Relaxed crystal structures

Ca3MgS4 (R-3m), relaxed in r2SCAN:
{"group": "R-3m", "cell": {"a": 3.937, "c": 38.614}, "sites": [["Mg", "3a", 0, 0, 0], ["Ca", "3b", 0, 0, 0.5], ["Ca", "6c", 0, 0, 0.253], ["S", "6c", 0, 0, 0.1235], ["S", "6c", 0, 0, 0.3702]]}

Ca3MgS4 (Cmmm), relaxed in r2SCAN:
{"group": "Cmmm", "cell": {"a": 11.16, "b": 7.884, "c": 3.943}, "sites": [["Mg", "2a", 0, 0, 0], ["Ca", "2b", 0.5, 0, 0], ["Ca", "4f", 0.25, 0.25, 0.5], ["S", "4g", 0.2436, 0, 0], ["S", "4j", 0, 0.2363, 0.5]]}

Ba2MgS3 (Pnma), relaxed in HSEsol:
{"group": "Pnma", "cell": {"a": 8.804, "b": 4.288, "c": 17.009}, "sites": [["Ba", "4c", 0.4174, 0.25, 0.7139], ["Ba", "4c", 0.2667, 0.25, 0.4554], ["Mg", "4c", 0.3774, 0.25, 0.1306], ["S", "4c", 0.3216, 0.25, 0.2711], ["S", "4c", 0.1271, 0.25, 0.0725], ["S", "4c", 0.9945, 0.25, 0.5984]]}

Ba2MgS3 (Pnma), relaxed in r2SCAN:
{"group": "Pnma", "cell": {"a": 12.195, "b": 4.292, "c": 12.825}, "sites": [["Ba", "4c", 0.1695, 0.25, 0.4851], ["Ba", "4c", 0.5097, 0.25, 0.6709], ["Mg", "4c", 0.2536, 0.25, 0.2024], ["S", "4c", 0.1356, 0.25, 0.0532], ["S", "4c", 0.4422, 0.25, 0.1422], ["S", "4c", 0.2763, 0.25, 0.7966]]}
